Relaxed surfaces of BaGeP2O8 (C2/m)

Miller indices refer to the conventional cell with roughly a = 8.0 Å, b = 5.1 Å, c = 7.8 Å, beta = 95.0°. A slab's termination, or an adsorbate's site, needn't be the most stable one. Unless it was free, the lattice is the bulk crystal's, which may come from another functional.

A (11-2) slab (4 Ba, 4 Ge, 32 O and 8 P atoms), relaxed in r2SCAN:
48
Lattice="4.7323 0 0 -1.3218 11.2639 0 0 0 27.2002" pbc="T T F"
O 1.628 5.794 8.091
O 0.607 10.492 8.235
O 2.985 1.498 8.615
O 3.41 4.073 8.663
P 2.044 4.729 9.049
P 2.046 0.382 9.191
O 1.081 3.533 9.245
Ba 1.405 8.22 9.245
Ge 4.275 2.582 9.295
O 0.625 1.052 9.43
O 2.289 5.444 10.423
O 1.172 11.148 10.577
O 3.644 8.457 10.795
O 3.818 2.533 11.043
O 0.793 7.18 11.741
O 0.234 4.59 11.774
Ba 0.08 0.055 12.029
P -0.634 7.727 12.053
Ge 1.728 5.582 12.17
P 4.061 3.476 12.274
O 3.226 6.585 12.542
O 2.679 4.035 12.694
O -0.515 8.766 13.202
O -0.147 2.626 13.398
O 2.14 0.504 13.802
O 1.187 5.628 13.998
O 2.725 10.36 14.506
O 2.178 7.809 14.659
P 1.343 10.919 14.926
Ge 3.676 8.812 15.03
P 1.306 6.668 15.148
Ba 1.914 3.076 15.171
O 0.438 9.804 15.426
O -0.122 7.215 15.459
O 2.908 0.597 16.157
O 1.76 5.937 16.405
O 4.232 3.247 16.623
O 3.115 8.95 16.777
O 1.369 2.078 17.77
Ge 2.451 0.549 17.905
P -0.053 2.749 18.009
Ba 3.999 6.174 17.955
O -0.409 10.861 17.955
P 3.36 9.666 18.152
O 1.994 10.321 18.537
O 3.741 1.632 18.585
O 0.065 3.903 18.966
O -0.957 8.601 19.109

A (101) slab (4 Ba, 4 Ge, 32 O and 8 P atoms), relaxed in r2SCAN:
48
Lattice="5.0914 0 0 0 11.5934 0 0 0 26.1041" pbc="T T F"
O 0 2.802 7.97
O 1.256 10.365 8.228
O 3.835 10.365 8.228
O 0 8.155 8.251
P 0 9.567 8.737
Ge 2.546 11.344 9.071
P 0 2.014 9.234
Ba 0 5.581 9.185
O 1.295 1.109 9.453
O 3.797 1.109 9.453
O 0 9.675 10.292
O 0 2.967 10.453
O 2.546 5.333 10.524
O 2.546 10.488 10.622
O 1.279 7.405 10.933
O 3.812 7.405 10.933
P 2.546 6.615 11.361
Ba 2.546 2.589 11.608
Ge 0 8.554 11.73
P 2.546 10.426 12.147
O 1.292 9.631 12.603
O 3.799 9.631 12.603
O 2.546 0.183 12.806
O 2.546 6.447 12.868
O 0 7.468 13.237
O 0 2.139 13.298
O 1.253 4.285 13.501
O 3.838 4.285 13.501
P 0 3.49 13.958
Ge 2.546 5.361 14.374
Ba 0 11.327 14.496
P 0 7.3 14.743
O 1.267 6.511 15.171
O 3.825 6.511 15.171
O 0 3.428 15.482
O 0 8.583 15.58
O 2.546 10.949 15.651
O 2.546 4.241 15.812
O 1.251 1.213 16.651
O 3.84 1.213 16.651
P 2.546 0.308 16.87
Ba 2.546 8.335 16.919
Ge 0 2.572 17.033
P 2.546 4.348 17.367
O 1.289 3.551 17.876
O 3.802 3.551 17.876
O 2.546 5.761 17.853
O 2.546 11.113 18.134

A (100) slab (3 Ba, 3 Ge, 24 O and 6 P atoms), relaxed in r2SCAN:
36
Lattice="5.0914 0 0 0 7.7356 0 0 0 28.0526" pbc="T T F"
O 0 4.114 7.803
O 0 6.534 8.864
P 0 5.016 8.953
O 1.29 4.767 9.913
O 3.802 4.767 9.913
Ba 2.546 7.245 9.906
O 1.283 2.125 10.179
O 3.809 2.125 10.179
Ge 2.546 3.511 10.277
P 0 1.915 11.071
O 0 0.482 11.53
O 2.546 3.65 12.042
O 0 2.986 12.169
O 2.546 6.193 12.581
P 2.546 4.77 13.078
O 1.28 4.547 13.949
O 3.812 4.547 13.949
Ge 0 3.163 14.026
Ba 0 7.03 14.026
O 1.28 1.778 14.103
O 3.812 1.778 14.103
P 2.546 1.555 14.974
O 2.546 0.132 15.472
O 0 3.339 15.884
O 2.546 2.675 16.011
O 0 5.843 16.523
P 0 4.411 16.982
Ge 2.546 2.814 17.776
O 1.283 4.2 17.874
O 3.809 4.2 17.874
O 1.29 1.558 18.139
O 3.802 1.558 18.139
Ba 2.546 6.815 18.146
P 0 1.309 19.1
O 0 7.526 19.188
O 0 2.211 20.249

A (311) slab (5 Ba, 5 Ge, 40 O and 10 P atoms), relaxed in r2SCAN with the first 25 atoms held:
60
Lattice="8.6162 0 0 4.1962 8.2555 0 0 0 27.9596" pbc="T T F"
Ba 4.922 2.538 11.78
O 8.01 8.225 12.061
P 2.28 0.194 12.211
O 2.029 1.686 12.15
O 3.933 6.46 12.3
O 8.26 5.526 12.585
Ge 9.277 7.089 12.88
O 6.097 0.397 13.175
P 3.461 5.729 13.549
O 6.004 7.719 13.459
O 3.712 4.238 13.609
O 10.544 5.954 13.698
Ba 9.435 3.385 13.98
O 8.326 0.815 14.261
P 6.792 1.041 14.411
O 6.542 2.532 14.35
O 8.446 7.306 14.501
O 4.157 6.372 14.785
Ge 5.173 7.936 15.08
O 1.994 1.243 15.375
O 6.321 0.31 15.659
P 7.974 6.575 15.749
O 8.224 5.084 15.809
O 6.44 6.8 15.898
Ba 5.332 4.231 16.18
O 2.473 3.978 8.197
O 10.638 6.306 9.024
P 2.781 4.896 9.321
O 4.32 5.355 9.415
O 5.824 0.56 9.591
Ba 9.265 2.528 9.748
O 8.152 5.009 10.016
P 10.677 7.563 10.03
O 12.218 7.807 10.176
O 2.464 4.279 10.673
Ge 4.793 6.447 10.762
O 5.932 7.818 10.885
O 10.107 6.915 11.287
P 7.556 4.801 11.365
O 6.013 5.179 11.411
O 7.6 3.302 11.744
O 4.201 1.523 16.379
P 2.698 1.833 16.629
O 2.523 3.337 16.576
O 4.299 8.077 16.69
O 8.657 7.208 17.035
Ge 5.486 0.471 17.184
O 8.423 2.353 17.694
O 2.272 1.112 17.894
O 5.888 2.032 18.003
O 3.906 5.9 17.984
P 3.81 7.394 17.97
O 10.885 7.741 18.167
Ba 9.906 4.875 18.423
P 7.182 2.71 18.633
O 6.93 4.181 18.554
Ge 0.828 1.58 19.083
O 4.574 8.072 19.154
O 7.61 2.019 19.913
O 1.649 2.824 19.86

A (111) slab (6 Ba, 6 Ge, 48 O and 12 P atoms), relaxed in r2SCAN:
72
Lattice="9.2608 0 0 -2.21 9.203 0 0 0 26.8178" pbc="T T F"
O -0.191 5.41 8.069
O 1.194 0.889 8.192
O 1.585 8.778 8.763
O 2.998 2.655 8.883
Ge 2.714 0.852 9.225
O 6.027 9.163 9.162
O 2.706 6.584 9.34
P 0.208 0.748 9.404
O 7.09 4.541 9.449
P -0.819 5.273 9.382
Ba 5.303 6.499 9.832
P 2.251 7.858 9.938
O -0.104 2.125 10.015
Ba 6.452 2.051 9.995
O -1.176 6.74 9.998
O 1.348 0.101 10.36
P 3.342 2.997 10.387
O 0.147 4.698 10.49
O 4.515 3.903 10.571
O 3.38 8.668 10.572
O 3.635 1.487 10.789
O 1.153 7.738 11.059
O 2.187 3.483 11.237
Ge -0.682 7.657 11.475
Ge 0.339 3.313 11.577
O 6.737 7.824 11.87
O 7.792 3.225 12.049
O 0.612 1.7 12.441
O -0.517 6.249 12.601
O 4.66 6.752 12.71
O 5.724 2.204 12.87
O -0.256 8.847 12.911
P 5.868 7.557 13.134
O 0.814 4.238 13.156
Ba 2.545 8.886 13.2
P 6.945 2.965 13.331
P 1.485 1.011 13.486
Ba 3.675 4.294 13.618
P 0.352 5.622 13.684
O 5.406 8.942 13.661
O 2.706 1.773 13.948
O 6.476 4.332 13.907
O 1.56 6.428 14.107
O 6.737 6.931 14.217
O 7.818 2.277 14.377
O 0.638 0.751 14.769
O -0.517 5.356 14.948
Ge 8.091 0.663 15.24
Ge 6.902 5.523 15.343
O 6.243 0.494 15.581
O 5.067 5.442 15.758
O 4.795 2.489 16.028
O 3.915 0.074 16.247
O 2.84 4.512 16.246
O 6.073 8.482 16.328
P 5.088 0.979 16.431
O 7.082 3.876 16.458
Ba 1.978 1.926 16.823
O 8.534 1.852 16.803
O 7.396 6.439 16.82
P 3.969 5.322 16.88
Ba 0.917 6.681 16.986
P 8.223 3.229 17.414
P 7.039 7.907 17.436
O -0.87 8.639 17.369
O 3.514 6.596 17.478
Ge 5.716 3.124 17.593
O 0.193 4.016 17.655
O 5.432 1.322 17.934
O 4.635 4.402 18.055
O 7.236 3.088 18.626
O 6.411 7.77 18.749

A (201) slab (6 Ba, 6 Ge, 48 O and 12 P atoms), relaxed in r2SCAN with the first 30 atoms held:
72
Lattice="9.3643 0 0 -2.7682 9.7993 0 0 0 26.0329" pbc="T T F"
O 2.758 0.779 11.337
Ba 6.681 1.887 11.311
O 1.241 2.996 11.285
O 1.374 5.679 11.337
Ba 5.297 6.787 11.311
O -0.143 7.895 11.285
O -0.241 1.239 12.546
O -0.941 3.718 12.546
O -1.625 6.138 12.546
O -2.325 8.618 12.546
P 3.18 0.898 12.794
P 1.795 5.798 12.794
Ge 0.658 2.831 13.016
O 6.068 4.359 12.968
Ge -0.726 7.731 13.016
O 4.684 9.259 12.968
O 4.612 1.303 13.065
O 3.228 6.203 13.065
P 7.501 4.764 13.239
P 6.117 9.664 13.239
O 2.257 1.944 13.487
O 1.556 4.424 13.487
O 0.873 6.844 13.487
O 0.172 9.323 13.487
O 0.075 2.666 14.748
Ba 3.999 3.775 14.722
O 7.922 4.883 14.696
O -1.309 7.566 14.748
Ba 2.615 8.675 14.722
O 6.538 9.783 14.696
O 4.37 3.711 7.778
O 3.653 8.935 7.765
Ba 6.27 9.739 8.286
O 1.767 1.806 9.062
O 1.041 4.233 9.101
O 0.257 6.697 9.099
O -0.155 9.202 9.082
P 4.481 3.975 9.217
P 3.228 8.907 9.195
O 5.012 0.32 9.564
O -0.551 2.3 9.589
Ge 1.798 5.849 9.638
O -2.025 7.678 9.571
Ge 3.326 1.036 9.686
O 3.469 5.181 9.687
O 2.609 7.572 9.711
P 0.832 2.87 9.804
P -0.541 7.847 9.799
O 5.752 4.404 9.917
O 4.071 2.647 10.065
O 4.449 9.202 10.099
O 4.848 1.36 15.934
O 5.226 7.915 15.968
O 3.544 6.158 16.116
P 0.473 2.715 16.234
P -0.9 7.692 16.229
O 6.687 2.99 16.322
O 5.827 5.381 16.346
Ge 5.97 9.526 16.347
Ge 7.498 4.713 16.395
O 0.482 8.262 16.444
O 7.052 0.442 16.469
O 1.957 2.884 16.462
P 6.068 1.655 16.838
P 4.815 6.587 16.816
O -0.325 3.865 16.934
O -1.109 6.329 16.932
O 0.087 1.36 16.951
O -1.835 8.756 16.971
Ba 3.027 0.823 17.747
O 5.643 1.627 18.268
O 4.926 6.851 18.255

A (132) slab (7 Ba, 7 Ge, 56 O and 14 P atoms), relaxed in r2SCAN with the first 40 atoms held:
84
Lattice="9.3643 0 0 -4.0841 11.0375 0 0 0 29.6495" pbc="T T F"
O 6.607 2.894 12.293
O 7.622 0.459 12.442
O -0.958 8.742 12.665
O 0.058 6.307 12.814
P 6.185 4.201 12.949
O 0.613 0.61 13.195
O 0.241 3.843 13.172
Ba 2.683 2.455 13.311
Ge 0.641 7.974 13.311
O 5.125 1.067 13.449
O 4.752 4.3 13.426
P 8.545 0.709 13.672
O 1.224 9.64 13.807
O 2.24 7.205 13.957
O 7.107 4.451 14.179
O 8.123 2.016 14.329
P 0.802 10.947 14.463
O 4.595 7.356 14.709
O 4.222 10.589 14.686
Ge -0.658 3.682 14.825
Ba -2.7 9.201 14.825
O 3.453 0.009 14.94
O -0.258 7.813 14.963
P 3.162 7.456 15.186
O -0.075 5.349 15.321
O 0.941 2.914 15.471
O 5.809 0.16 15.693
O 2.741 8.762 15.843
P -0.497 6.655 15.978
O 3.296 3.065 16.224
O 2.923 6.298 16.2
Ba 5.366 4.91 16.339
Ge 3.324 10.429 16.339
O 7.808 3.522 16.477
O -1.929 6.755 16.454
P 1.864 3.164 16.7
O 7.991 1.058 16.835
O 4.922 9.66 16.985
O 0.426 6.906 17.207
O 1.442 4.471 17.357
O 5.728 2.541 8.1
O 1.124 8.925 9.311
P 6.094 2.666 9.501
O 6.653 4.259 9.635
O 7.191 1.705 10.12
Ba 5.185 10.847 10.321
O -1.652 7.17 10.541
O 3.368 9.2 10.525
O -1.899 9.663 10.486
O 4.963 2.332 10.584
Ge -1.852 5.415 10.634
P 1.816 9.259 10.554
O -0.252 4.742 10.907
O 1.359 10.679 11.123
P -1.949 8.518 11.441
Ge 6.081 1.205 11.694
O 1.51 8.168 11.699
O 2.053 4.894 11.892
Ba 3.901 6.893 11.871
O 6.415 5.433 12.026
O 6.042 8.373 12.093
P 0.601 5.012 12.218
P 7.448 2.352 17.431
O 1.634 1.932 17.624
O -2.078 10.03 17.557
Ba 4.148 0.472 17.778
O 5.995 2.471 17.758
Ge 1.967 6.16 17.955
O 2.455 10.234 17.951
P -3.451 9.884 18.209
O 2.605 7.724 18.526
O 8.3 2.622 18.742
Ge 0.536 1.95 19.016
O 0.337 0.195 19.108
O 3.085 5.033 19.065
P 2.148 9.143 19.095
O 0.596 9.202 19.124
O 5.864 8.74 19.164
Ba -1.221 7.556 19.328
O 0.857 5.66 19.53
O 1.395 3.106 20.015
P 1.954 4.699 20.148
O 2.84 9.477 20.338
O 2.32 4.823 21.55
